Relaxed crystal structures

Sc3Mg13 (Amm2), relaxed in r2SCAN:
{"group": "Amm2", "cell": {"a": 10.044, "b": 6.899, "c": 10.503}, "sites": [["Sc", "2a", 0, 0, 0], ["Sc", "4c", 0.2411, 0, 0.2664], ["Mg", "2a", 0, 0, 0.4702], ["Mg", "2b", 0.5, 0, -0.0037], ["Mg", "2b", 0.5, 0, 0.4643], ["Mg", "4c", 0.2513, 0, 0.7946], ["Mg", "4d", 0, 0.2273, 0.7343], ["Mg", "4e", 0.5, 0.2363, 0.7323], ["Mg", "8f", 0.2514, 0.2689, 0.0303]]}

LiSc2Mg8 (C2/m), relaxed in r2SCAN:
{"group": "C2/m", "cell": {"a": 16.294, "b": 4.797, "c": 6.365, "beta": 97.87}, "sites": [["Li", "2a", 0, 0, 0], ["Sc", "4i", 0.2767, 0, 0.3521], ["Mg", "4i", 0.0925, 0, 0.4428], ["Mg", "4i", 0.1714, 0, 0.8978], ["Mg", "4i", 0.3533, 0, 0.8325], ["Mg", "4i", 0.4642, 0, 0.2637]]}

ScMg2Zn (Pmma), relaxed in r2SCAN:
{"group": "Pmma", "cell": {"a": 4.872, "b": 3.355, "c": 9.9}, "sites": [["Sc", "2e", 0.25, 0, 0.1096], ["Zn", "2f", 0.25, 0.5, 0.8732], ["Mg", "2e", 0.25, 0, 0.6522], ["Mg", "2f", 0.25, 0.5, 0.383]]}

ScMg8 (I4/mmm), relaxed in r2SCAN:
{"group": "I4/mmm", "cell": {"a": 9.365, "c": 4.642}, "sites": [["Sc", "2a", 0, 0, 0], ["Mg", "8h", 0.3322, 0.3322, 0], ["Mg", "8i", 0.3353, 0, 0]]}

ScMg8 (Cmcm), relaxed in r2SCAN:
{"group": "Cmcm", "cell": {"a": 9.512, "b": 16.647, "c": 5.14}, "sites": [["Sc", "4c", 0, 0.1118, 0.25], ["Mg", "4c", 0, 0.4447, 0.25], ["Mg", "4c", 0, 0.7765, 0.25], ["Mg", "8g", 0.3333, 0.1105, 0.25], ["Mg", "8g", 0.3325, 0.4465, 0.25], ["Mg", "8g", 0.3307, 0.7804, 0.25]]}

LiSc2Mg8 (I4/mmm), relaxed in r2SCAN:
{"group": "I4/mmm", "cell": {"a": 3.338, "c": 43.892}, "sites": [["Li", "2a", 0, 0, 0], ["Mg", "4e", 0, 0, 0.0847], ["Sc", "4e", 0, 0, 0.1784], ["Mg", "4e", 0, 0, 0.2729], ["Mg", "4e", 0, 0, 0.3699], ["Mg", "4e", 0, 0, 0.4608]]}
